Relaxed structures: Pnnm Zr2Se(010) on Fm-3m Cu(100)

2 cells of Zr2Se(010) on 15 of Cu(100), with [001] along [011]; the film is strained by +4.6% and −0.3% in the plane and −2.2% along its normal. The learned potential PET-MAD placed the film on the substrate, for up to three pairs of terminations. DFT then relaxed up to 6 Å on each side of the interface, with the rest of the substrate held and the rest of the film rigid, and the same atoms of each slab alone.

The interface (105 Cu, 24 Se and 48 Zr atoms), relaxed in r2SCAN+rVV10:
177
Lattice="7.5718 0 0 0 12.6197 0 0 0 40.32" pbc="T T F"
Cu 0 2.523 6.748
Cu 2.524 2.523 6.748
Cu 5.048 2.523 6.748
Cu 0 5.047 6.748
Cu 2.524 5.047 6.748
Cu 5.048 5.047 6.748
Cu 0 7.571 6.748
Cu 2.524 7.571 6.748
Cu 5.048 7.571 6.748
Cu 0 10.095 6.748
Cu 2.524 10.095 6.748
Cu 5.048 10.095 6.748
Cu 0 12.618 6.748
Cu 2.524 12.618 6.748
Cu 5.048 12.618 6.748
Cu 1.261 1.261 8.466
Cu 3.785 1.261 8.466
Cu 6.309 1.261 8.466
Cu 1.261 3.784 8.466
Cu 3.785 3.784 8.466
Cu 6.309 3.784 8.466
Cu 1.261 6.308 8.466
Cu 3.785 6.308 8.466
Cu 6.309 6.308 8.466
Cu 1.261 8.832 8.466
Cu 3.785 8.832 8.466
Cu 6.309 8.832 8.466
Cu 1.261 11.356 8.466
Cu 3.785 11.356 8.466
Cu 6.309 11.356 8.466
Cu 0.001 0.001 10.244
Cu 2.525 0.001 10.244
Cu 5.048 0.001 10.244
Cu 0.001 2.525 10.244
Cu 2.525 2.525 10.244
Cu 5.048 2.525 10.244
Cu 0.001 5.049 10.244
Cu 2.525 5.049 10.244
Cu 5.048 5.049 10.244
Cu 0.001 7.573 10.244
Cu 2.525 7.573 10.244
Cu 5.048 7.573 10.244
Cu 0.001 10.097 10.244
Cu 2.525 10.097 10.244
Cu 5.048 10.097 10.244
Cu 1.262 1.262 11.998
Cu 3.786 1.262 11.998
Cu 6.31 1.262 11.998
Cu 1.262 3.786 11.998
Cu 3.786 3.786 11.998
Cu 6.31 3.786 11.998
Cu 1.262 6.31 11.998
Cu 3.786 6.31 11.998
Cu 6.31 6.31 11.998
Cu 1.262 8.834 11.998
Cu 3.786 8.834 11.998
Cu 6.31 8.834 11.998
Cu 1.262 11.358 11.998
Cu 3.786 11.358 11.998
Cu 6.31 11.358 11.998
Cu 2.511 5.027 13.748
Cu 7.569 7.546 13.739
Cu 2.527 7.553 13.738
Cu 2.549 0.008 13.803
Cu 5.045 0.014 13.828
Cu 7.56 0.005 13.798
Cu 2.538 2.527 13.779
Cu 5.044 2.515 13.786
Cu 7.563 2.528 13.779
Cu 0.004 5.029 13.751
Cu 5.048 5.019 13.751
Cu 5.046 7.575 13.751
Cu 0.005 10.12 13.786
Cu 2.526 10.127 13.783
Cu 5.049 10.143 13.78
Cu 1.269 8.755 15.448
Cu 1.278 1.294 15.505
Cu 3.759 6.266 15.464
Cu 6.331 6.261 15.489
Cu 6.313 8.847 15.468
Cu 3.784 8.877 15.477
Cu 3.812 1.319 15.64
Cu 6.286 1.303 15.598
Cu 1.262 3.804 15.55
Cu 3.792 3.77 15.587
Cu 6.291 3.771 15.581
Cu 1.25 6.259 15.568
Cu 1.277 11.377 15.58
Cu 6.301 11.382 15.64
Cu 3.803 11.397 15.674
Cu 5.038 7.571 17.073
Cu 2.549 7.559 17.23
Cu 0.078 9.94 17.211
Cu 0.03 0.098 17.285
Cu 2.503 0.13 17.341
Cu 0.05 2.529 17.303
Cu 5.033 5.105 17.269
Cu 7.54 7.555 17.264
Cu 2.446 9.96 17.263
Cu 2.464 2.589 17.388
Cu 7.546 4.913 17.425
Cu 2.518 4.983 17.38
Cu 5.082 10.042 17.4
Cu 5.07 0.132 17.51
Cu 5.083 2.699 17.659
Se 3.265 6.355 19.301
Zr 3.397 11.143 19.276
Zr 6.932 11.135 19.283
Se 7.1 6.34 19.35
Zr 5.211 8.319 19.648
Zr 1.372 8.345 19.68
Zr 3.349 1.896 19.784
Zr 6.993 1.897 19.764
Zr 5.181 4.546 20.24
Zr 1.396 4.535 20.256
Se 1.383 12.57 20.5
Se 5.172 12.616 20.609
Se 3.29 9.457 21.328
Se 7.072 9.47 21.351
Zr 3.272 6.714 22.009
Zr 7.087 6.722 22.038
Se 3.285 3.893 22.208
Se 7.073 3.895 22.214
Zr 1.391 1.93 22.365
Zr 5.179 1.947 22.42
Zr 3.259 11.943 22.506
Zr 7.091 11.95 22.51
Zr 1.397 9.02 23.291
Zr 5.176 9.02 23.302
Zr 5.175 5.109 23.945
Zr 1.394 5.103 23.951
Zr 3.287 2.269 24.855
Zr 7.073 2.269 24.855
Se 3.287 10.31 24.903
Se 7.073 10.31 24.903
Zr 1.394 12.33 24.853
Zr 5.18 12.33 24.853
Zr 3.283 7.452 25.317
Zr 7.069 7.452 25.317
Se 3.283 4.741 25.98
Se 7.069 4.741 25.98
Zr 1.395 9.534 26.771
Zr 5.181 9.534 26.771
Se 1.395 1.692 26.861
Se 5.181 1.692 26.861
Zr 3.285 12.341 27.43
Zr 7.071 12.341 27.43
Zr 1.392 6.032 27.582
Zr 5.178 6.032 27.582
Se 3.286 8.004 28.147
Se 7.072 8.004 28.147
Zr 3.288 3.212 28.241
Zr 7.074 3.212 28.241
Se 1.392 11.059 28.995
Se 5.178 11.059 28.995
Zr 1.392 1.158 29.693
Zr 5.178 1.158 29.693
Se 1.396 4.033 30.049
Se 5.182 4.033 30.049
Zr 3.289 6.032 30.191
Zr 7.075 6.032 30.191
Zr 1.394 8.611 30.192
Zr 5.18 8.611 30.192
Zr 3.285 11.47 30.998
Zr 7.07 11.47 30.998
Zr 3.288 2.735 31.679
Zr 7.074 2.735 31.679
Zr 1.392 5.564 32.52
Zr 5.178 5.564 32.52
Zr 3.281 8.167 32.562
Zr 7.067 8.167 32.562
Se 1.39 10.235 32.646
Se 5.176 10.235 32.646
Zr 1.394 0.514 32.814
Zr 5.18 0.514 32.814
Se 1.393 3.091 33.67
Se 5.179 3.091 33.67

The strained slab of Pnnm Zr2Se(010) alone (24 Se and 48 Zr atoms), relaxed in r2SCAN+rVV10:
72
Lattice="7.5718 0 0 0 12.6197 0 0 0 28" pbc="T T F"
Se 3.291 6.349 6.7
Se 7.077 6.349 6.7
Zr 3.293 10.91 6.903
Zr 7.079 10.91 6.903
Zr 1.398 8.278 7.401
Zr 5.184 8.278 7.401
Zr 3.292 2.174 7.679
Zr 7.078 2.174 7.679
Se 1.399 0.081 7.833
Se 5.185 0.081 7.833
Zr 1.398 4.749 8.046
Zr 5.184 4.749 8.046
Se 3.292 9.424 9.001
Se 7.077 9.424 9.001
Zr 3.291 6.72 9.573
Zr 7.077 6.72 9.573
Se 3.291 3.905 9.915
Se 7.077 3.905 9.915
Zr 1.399 1.91 10.019
Zr 5.185 1.91 10.019
Zr 3.292 11.937 10.003
Zr 7.078 11.937 10.003
Zr 1.399 9.026 10.941
Zr 5.185 9.026 10.941
Zr 1.397 5.138 11.586
Zr 5.183 5.138 11.586
Zr 3.293 2.28 12.449
Zr 7.079 2.28 12.449
Zr 1.4 12.341 12.447
Zr 5.186 12.341 12.447
Se 3.293 10.321 12.497
Se 7.079 10.321 12.497
Zr 3.289 7.463 12.911
Zr 7.075 7.463 12.911
Se 3.289 4.752 13.574
Se 7.075 4.752 13.574
Zr 1.401 9.545 14.366
Zr 5.186 9.545 14.366
Se 1.401 1.703 14.456
Se 5.187 1.703 14.456
Zr 3.291 12.352 15.024
Zr 7.077 12.352 15.024
Zr 1.398 6.043 15.176
Zr 5.184 6.043 15.176
Se 3.292 8.015 15.741
Se 7.078 8.015 15.741
Zr 3.294 3.223 15.835
Zr 7.08 3.223 15.835
Se 1.398 11.07 16.59
Se 5.184 11.07 16.59
Zr 1.398 1.169 17.288
Zr 5.184 1.169 17.288
Se 1.402 4.044 17.643
Se 5.188 4.044 17.643
Zr 3.295 6.043 17.786
Zr 7.081 6.043 17.786
Zr 1.4 8.623 17.786
Zr 5.186 8.623 17.786
Zr 3.29 11.481 18.592
Zr 7.076 11.481 18.592
Zr 3.294 2.746 19.274
Zr 7.08 2.746 19.274
Zr 1.398 5.575 20.114
Zr 5.184 5.575 20.114
Zr 3.287 8.178 20.157
Zr 7.072 8.178 20.157
Se 1.396 10.246 20.24
Se 5.182 10.246 20.24
Zr 1.4 0.525 20.409
Zr 5.185 0.525 20.409
Se 1.399 3.102 21.264
Se 5.185 3.102 21.264

The interface (105 Cu, 24 Se and 48 Zr atoms), relaxed in r2SCAN+rVV10:
177
Lattice="7.5718 0 0 0 12.6197 0 0 0 40.32" pbc="T T F"
Cu 0 2.523 6.879
Cu 2.524 2.523 6.879
Cu 5.048 2.523 6.879
Cu 0 5.047 6.879
Cu 2.524 5.047 6.879
Cu 5.048 5.047 6.879
Cu 0 7.571 6.879
Cu 2.524 7.571 6.879
Cu 5.048 7.571 6.879
Cu 0 10.095 6.879
Cu 2.524 10.095 6.879
Cu 5.048 10.095 6.879
Cu 0 12.618 6.879
Cu 2.524 12.618 6.879
Cu 5.048 12.618 6.879
Cu 1.261 1.261 8.597
Cu 3.785 1.261 8.597
Cu 6.309 1.261 8.597
Cu 1.261 3.784 8.597
Cu 3.785 3.784 8.597
Cu 6.309 3.784 8.597
Cu 1.261 6.308 8.597
Cu 3.785 6.308 8.597
Cu 6.309 6.308 8.597
Cu 1.261 8.832 8.597
Cu 3.785 8.832 8.597
Cu 6.309 8.832 8.597
Cu 1.261 11.356 8.597
Cu 3.785 11.356 8.597
Cu 6.309 11.356 8.597
Cu 0.001 0.001 10.374
Cu 2.525 0.001 10.374
Cu 5.048 0.001 10.374
Cu 0.001 2.525 10.374
Cu 2.525 2.525 10.374
Cu 5.048 2.525 10.374
Cu 0.001 5.049 10.374
Cu 2.525 5.049 10.374
Cu 5.048 5.049 10.374
Cu 0.001 7.573 10.374
Cu 2.525 7.573 10.374
Cu 5.048 7.573 10.374
Cu 0.001 10.097 10.374
Cu 2.525 10.097 10.374
Cu 5.048 10.097 10.374
Cu 1.262 1.262 12.128
Cu 3.786 1.262 12.128
Cu 6.31 1.262 12.128
Cu 1.262 3.786 12.128
Cu 3.786 3.786 12.128
Cu 6.31 3.786 12.128
Cu 1.262 6.31 12.128
Cu 3.786 6.31 12.128
Cu 6.31 6.31 12.128
Cu 1.262 8.834 12.128
Cu 3.786 8.834 12.128
Cu 6.31 8.834 12.128
Cu 1.262 11.358 12.128
Cu 3.786 11.358 12.128
Cu 6.31 11.358 12.128
Cu 0 2.524 13.884
Cu 2.51 2.514 13.889
Cu 5.061 2.513 13.89
Cu 0 5.068 13.89
Cu 2.527 5.072 13.888
Cu 5.044 5.072 13.889
Cu 0 7.592 13.919
Cu 2.519 7.599 13.909
Cu 5.052 7.598 13.909
Cu 0.001 10.089 13.915
Cu 2.532 10.08 13.925
Cu 5.042 10.08 13.925
Cu 0 12.607 13.89
Cu 2.519 12.59 13.908
Cu 5.053 12.59 13.909
Cu 3.785 1.222 15.62
Cu 1.235 3.804 15.636
Cu 3.785 3.802 15.578
Cu 6.336 3.803 15.635
Cu 1.229 1.249 15.671
Cu 6.342 1.248 15.67
Cu 1.267 6.328 15.665
Cu 6.303 6.328 15.664
Cu 3.785 6.385 15.67
Cu 1.277 8.874 15.736
Cu 6.298 8.873 15.735
Cu 1.251 11.332 15.695
Cu 3.787 11.278 15.721
Cu 6.323 11.33 15.697
Cu 3.788 8.822 15.781
Cu 2.556 2.607 17.288
Cu 5.016 2.605 17.286
Cu 2.563 5.065 17.323
Cu 5.006 5.063 17.32
Cu 7.571 7.587 17.348
Cu 2.535 12.526 17.38
Cu 5.034 12.524 17.381
Cu -0.001 2.634 17.5
Cu 7.569 5.084 17.478
Cu 7.57 12.577 17.497
Cu 2.496 7.547 17.559
Cu 5.073 7.543 17.56
Cu 0.009 10.171 17.637
Cu 2.519 10.043 17.656
Cu 5.067 10.037 17.659
Se 1.959 1.359 19.232
Se 5.597 1.359 19.235
Zr 1.625 4.01 19.634
Zr 5.934 4.009 19.633
Zr 7.561 8.689 19.836
Zr 3.782 8.898 19.888
Zr 1.698 11.407 19.96
Zr 5.862 11.408 19.961
Se 1.967 6.785 20.145
Se 5.59 6.782 20.146
Zr 7.565 1.619 21.074
Zr 3.778 1.759 21.166
Zr 3.779 5.444 21.734
Zr 7.565 5.595 21.732
Zr 3.779 10.921 22.426
Zr 1.896 8.388 22.521
Zr 5.662 8.388 22.521
Zr 7.565 10.927 22.473
Se 1.884 0.306 22.625
Se 5.673 0.306 22.625
Zr 1.858 3.201 23.037
Zr 5.699 3.201 23.037
Se 1.901 5.926 23.692
Se 5.658 5.925 23.692
Zr 3.778 1.112 24.458
Zr 7.564 1.112 24.458
Se 3.778 8.957 24.547
Se 7.564 8.957 24.547
Zr 1.887 10.926 25.113
Zr 5.673 10.926 25.113
Zr 3.78 4.614 25.266
Zr 7.566 4.614 25.266
Se 1.887 2.643 25.832
Se 5.673 2.643 25.832
Zr 1.884 7.435 25.921
Zr 5.67 7.435 25.921
Se 3.779 12.218 26.718
Se 7.565 12.218 26.718
Zr 3.779 9.506 27.379
Zr 7.564 9.506 27.379
Zr 3.779 2.068 27.845
Zr 7.565 2.068 27.845
Zr 1.888 4.632 27.841
Zr 5.674 4.632 27.841
Se 3.778 6.654 27.795
Se 7.564 6.654 27.795
Zr 1.888 11.755 28.699
Zr 5.674 11.755 28.699
Zr 1.884 7.964 29.366
Zr 5.67 7.964 29.366
Zr 1.888 2.414 30.242
Zr 5.674 2.414 30.242
Zr 3.78 5.005 30.29
Zr 7.566 5.005 30.29
Se 3.782 0.416 30.386
Se 7.568 0.416 30.386
Zr 3.779 10.214 30.703
Zr 7.564 10.214 30.703
Se 3.776 7.499 31.303
Se 7.562 7.499 31.303
Zr 1.888 12.213 32.239
Zr 5.674 12.213 32.239
Se 1.882 4.292 32.427
Se 5.668 4.292 32.427
Zr 3.778 2.254 32.538
Zr 7.564 2.254 32.538
Zr 1.884 8.708 32.87
Zr 5.67 8.708 32.87
Zr 3.776 6.059 33.435
Zr 7.562 6.059 33.435
Se 3.778 10.623 33.565
Se 7.564 10.623 33.565

The strained slab of Pnnm Zr2Se(010) alone (24 Se and 48 Zr atoms), relaxed in r2SCAN+rVV10:
72
Lattice="7.5718 0 0 0 12.6197 0 0 0 28" pbc="T T F"
Se 1.88 1.358 6.688
Se 5.676 1.358 6.688
Zr 1.953 3.893 7.565
Zr 5.603 3.893 7.565
Se 1.883 6.775 7.715
Se 5.673 6.775 7.715
Zr 3.778 8.903 7.815
Zr 7.564 8.885 7.804
Zr 1.861 11.494 7.872
Zr 5.695 11.494 7.872
Zr 3.778 1.673 8.665
Zr 7.564 1.706 8.671
Zr 7.564 5.529 9.382
Zr 3.778 5.581 9.398
Zr 1.889 8.435 10.211
Zr 5.667 8.435 10.211
Zr 3.778 11.005 10.204
Zr 7.564 11.007 10.215
Se 1.881 0.411 10.294
Se 5.675 0.411 10.294
Zr 1.892 3.251 10.687
Zr 5.664 3.251 10.687
Se 1.878 5.955 11.38
Se 5.68 5.955 11.38
Zr 3.777 1.153 12.159
Zr 7.563 1.153 12.159
Se 3.777 8.997 12.247
Se 7.563 8.997 12.247
Zr 1.886 10.967 12.814
Zr 5.672 10.967 12.814
Zr 3.779 4.654 12.966
Zr 7.565 4.654 12.966
Se 1.886 2.683 13.533
Se 5.672 2.683 13.533
Zr 1.883 7.476 13.621
Zr 5.669 7.476 13.621
Se 3.778 12.259 14.419
Se 7.564 12.259 14.419
Zr 3.778 9.546 15.08
Zr 7.564 9.546 15.08
Zr 3.778 2.109 15.546
Zr 7.564 2.109 15.546
Zr 1.887 4.672 15.541
Zr 5.673 4.672 15.541
Se 3.777 6.694 15.495
Se 7.563 6.694 15.495
Zr 1.887 11.796 16.399
Zr 5.673 11.796 16.399
Zr 1.883 8.004 17.066
Zr 5.669 8.004 17.066
Zr 1.887 2.455 17.942
Zr 5.673 2.455 17.942
Zr 3.78 5.045 17.99
Zr 7.565 5.045 17.99
Se 3.781 0.456 18.087
Se 7.567 0.456 18.087
Zr 3.778 10.255 18.404
Zr 7.564 10.255 18.404
Se 3.776 7.54 19.003
Se 7.561 7.54 19.003
Zr 1.887 12.253 19.94
Zr 5.673 12.253 19.94
Se 1.882 4.333 20.127
Se 5.667 4.333 20.127
Zr 3.778 2.294 20.238
Zr 7.563 2.294 20.238
Zr 1.883 8.748 20.57
Zr 5.669 8.748 20.57
Zr 3.775 6.1 21.135
Zr 7.561 6.1 21.135
Se 3.778 10.664 21.265
Se 7.563 10.664 21.265

The interface (105 Cu, 24 Se and 48 Zr atoms), relaxed in r2SCAN+rVV10:
177
Lattice="7.5718 0 0 0 12.6197 0 0 0 43.2" pbc="T T F"
Cu 0 2.523 7.608
Cu 2.524 2.523 7.608
Cu 5.048 2.523 7.608
Cu 0 5.047 7.608
Cu 2.524 5.047 7.608
Cu 5.048 5.047 7.608
Cu 0 7.571 7.608
Cu 2.524 7.571 7.608
Cu 5.048 7.571 7.608
Cu 0 10.095 7.608
Cu 2.524 10.095 7.608
Cu 5.048 10.095 7.608
Cu 0 12.618 7.608
Cu 2.524 12.618 7.608
Cu 5.048 12.618 7.608
Cu 1.261 1.261 9.326
Cu 3.785 1.261 9.326
Cu 6.309 1.261 9.326
Cu 1.261 3.784 9.326
Cu 3.785 3.784 9.326
Cu 6.309 3.784 9.326
Cu 1.261 6.308 9.326
Cu 3.785 6.308 9.326
Cu 6.309 6.308 9.326
Cu 1.261 8.832 9.326
Cu 3.785 8.832 9.326
Cu 6.309 8.832 9.326
Cu 1.261 11.356 9.326
Cu 3.785 11.356 9.326
Cu 6.309 11.356 9.326
Cu 0.001 0.001 11.104
Cu 2.525 0.001 11.104
Cu 5.048 0.001 11.104
Cu 0.001 2.525 11.104
Cu 2.525 2.525 11.104
Cu 5.048 2.525 11.104
Cu 0.001 5.049 11.104
Cu 2.525 5.049 11.104
Cu 5.048 5.049 11.104
Cu 0.001 7.573 11.104
Cu 2.525 7.573 11.104
Cu 5.048 7.573 11.104
Cu 0.001 10.097 11.104
Cu 2.525 10.097 11.104
Cu 5.048 10.097 11.104
Cu 1.262 1.262 12.857
Cu 3.786 1.262 12.857
Cu 6.31 1.262 12.857
Cu 1.262 3.786 12.857
Cu 3.786 3.786 12.857
Cu 6.31 3.786 12.857
Cu 1.262 6.31 12.857
Cu 3.786 6.31 12.857
Cu 6.31 6.31 12.857
Cu 1.262 8.834 12.857
Cu 3.786 8.834 12.857
Cu 6.31 8.834 12.857
Cu 1.262 11.358 12.857
Cu 3.786 11.358 12.857
Cu 6.31 11.358 12.857
Cu 0 2.618 14.588
Cu 2.507 2.623 14.566
Cu 5.081 2.626 14.57
Cu 2.509 9.979 14.611
Cu 5.073 9.98 14.614
Cu 7.569 9.987 14.631
Cu 0.001 12.566 14.612
Cu 2.512 12.561 14.605
Cu 5.071 12.56 14.605
Cu 0.006 5.137 14.676
Cu 2.525 5.139 14.658
Cu 5.061 5.141 14.661
Cu 2.507 7.542 14.729
Cu 5.063 7.544 14.73
Cu 7.565 7.55 14.748
Cu 3.802 1.355 16.09
Cu 1.235 1.344 16.205
Cu 6.346 1.335 16.227
Cu 1.251 11.173 16.313
Cu 3.797 11.153 16.251
Cu 6.325 11.179 16.336
Cu 1.286 3.942 16.387
Cu 3.799 3.933 16.352
Cu 6.317 3.952 16.398
Cu 3.794 8.71 16.544
Cu 1.24 8.72 16.621
Cu 6.329 8.725 16.649
Cu 1.233 6.328 16.723
Cu 3.789 6.323 16.667
Cu 6.33 6.336 16.735
Cu 2.57 12.611 17.64
Cu 5.008 12.601 17.691
Cu 0.021 12.522 17.829
Cu 2.544 2.549 17.866
Cu 5.066 2.582 17.881
Cu 0.02 2.792 18.006
Cu 2.552 10.072 18.172
Cu 5.026 10.077 18.216
Cu 0.015 10.084 18.374
Cu 2.535 5.009 18.477
Cu 5.07 5.02 18.511
Cu 2.518 7.548 18.622
Cu 5.036 7.54 18.673
Cu 0.024 5.101 18.863
Cu 7.562 7.54 18.9
Se 3.888 1.287 19.581
Se 0.104 1.269 19.715
Zr 1.902 11.948 20.039
Zr 5.876 11.957 20.061
Zr 5.854 3.046 20.477
Zr 1.926 3.051 20.469
Zr 1.903 5.928 21.254
Zr 5.866 5.923 21.271
Se 3.887 10.762 21.373
Se 0.112 10.694 21.466
Zr 3.895 0.924 22.193
Zr 0.104 8.194 22.245
Zr 3.906 8.248 22.211
Zr 0.11 0.905 22.288
Se 0.11 3.938 22.349
Se 3.891 3.96 22.253
Zr 2.017 11.218 23.315
Zr 5.777 11.217 23.313
Zr 2.019 2.677 23.936
Zr 5.778 2.679 23.934
Zr 0.114 5.492 24.616
Zr 3.897 5.482 24.594
Zr 2.017 7.97 24.665
Zr 5.782 7.969 24.668
Se 0.112 9.943 24.931
Se 3.898 9.951 24.914
Zr 0.115 0.284 25.223
Zr 3.901 0.284 25.223
Se 0.113 2.995 25.889
Se 3.899 2.995 25.889
Zr 2.004 10.822 26.682
Zr 5.79 10.822 26.682
Se 2.003 6.047 26.77
Se 5.789 6.047 26.77
Zr 0.113 8.017 27.337
Zr 3.899 8.017 27.337
Zr 2.006 1.704 27.489
Zr 5.791 1.704 27.489
Zr 0.11 4.526 28.144
Zr 3.895 4.526 28.144
Se 0.112 12.353 28.056
Se 3.898 12.353 28.056
Se 2.005 9.309 28.942
Se 5.791 9.309 28.942
Zr 2.004 6.596 29.603
Zr 5.79 6.596 29.603
Se 2.005 3.753 30.002
Se 5.791 3.753 30.002
Zr 0.114 1.735 30.088
Zr 3.9 1.735 30.088
Zr 2.005 11.788 30.078
Zr 5.79 11.788 30.078
Zr 0.111 8.899 30.892
Zr 3.897 8.899 30.892
Zr 0.111 5.03 31.674
Zr 3.897 5.03 31.674
Zr 2.003 2.172 32.395
Zr 5.789 2.172 32.395
Se 2.005 10.237 32.518
Se 5.79 10.237 32.518
Zr 0.109 12.292 32.491
Zr 3.895 12.292 32.491
Zr 2.004 7.338 32.818
Zr 5.79 7.338 32.818
Se 2.006 4.552 33.743
Se 5.791 4.552 33.743
Zr 0.113 9.284 34.258
Zr 3.899 9.284 34.258
Zr 0.111 6.212 34.837
Zr 3.897 6.212 34.837
Se 2.005 7.968 35.699
Se 5.791 7.968 35.699

The strained slab of Pnnm Zr2Se(010) alone (24 Se and 48 Zr atoms), relaxed in r2SCAN+rVV10:
72
Lattice="7.5718 0 0 0 12.6197 0 0 0 30.24" pbc="T T F"
Se 0.157 1.757 6.826
Se 3.943 1.759 6.827
Zr 2.052 12.577 7.672
Zr 5.834 12.577 7.672
Zr 2.05 3.093 8.289
Zr 5.837 3.093 8.289
Se 0.157 10.94 8.788
Se 3.943 10.938 8.788
Zr 0.157 1.093 9.677
Zr 3.943 1.093 9.678
Zr 2.05 5.994 9.979
Zr 5.836 5.994 9.979
Se 0.157 3.939 10.072
Se 3.943 3.939 10.072
Zr 0.157 8.548 10.132
Zr 3.942 8.547 10.132
Zr 2.05 11.398 10.84
Zr 5.836 11.398 10.84
Zr 2.051 2.655 11.658
Zr 5.837 2.655 11.658
Zr 0.157 5.537 12.432
Zr 3.942 5.537 12.432
Zr 2.049 8.115 12.443
Zr 5.835 8.115 12.443
Se 0.156 10.136 12.527
Se 3.942 10.135 12.527
Zr 0.159 0.342 12.93
Zr 3.945 0.342 12.93
Se 0.158 3.054 13.597
Se 3.943 3.054 13.597
Zr 2.048 10.88 14.389
Zr 5.834 10.88 14.389
Se 2.048 6.105 14.478
Se 5.834 6.105 14.478
Zr 0.157 8.075 15.044
Zr 3.943 8.075 15.044
Zr 2.05 1.762 15.197
Zr 5.836 1.762 15.197
Se 0.157 12.411 15.763
Se 3.942 12.411 15.763
Zr 0.154 4.584 15.852
Zr 3.94 4.584 15.852
Se 2.049 9.367 16.649
Se 5.835 9.367 16.649
Zr 2.048 6.655 17.31
Zr 5.834 6.655 17.31
Se 2.049 3.811 17.709
Se 5.835 3.811 17.709
Zr 0.158 1.793 17.795
Zr 3.944 1.793 17.795
Zr 2.049 11.846 17.785
Zr 5.835 11.846 17.785
Zr 0.155 8.957 18.599
Zr 3.941 8.957 18.599
Zr 0.155 5.089 19.382
Zr 3.941 5.089 19.382
Zr 2.048 2.231 20.102
Zr 5.834 2.231 20.102
Se 2.049 10.295 20.225
Se 5.835 10.295 20.225
Zr 0.153 12.351 20.199
Zr 3.939 12.351 20.199
Zr 2.048 7.396 20.525
Zr 5.834 7.396 20.525
Se 2.05 4.61 21.451
Se 5.836 4.61 21.451
Zr 0.157 9.342 21.966
Zr 3.943 9.342 21.966
Zr 0.155 6.27 22.544
Zr 3.941 6.27 22.544
Se 2.049 8.026 23.407
Se 5.835 8.026 23.407
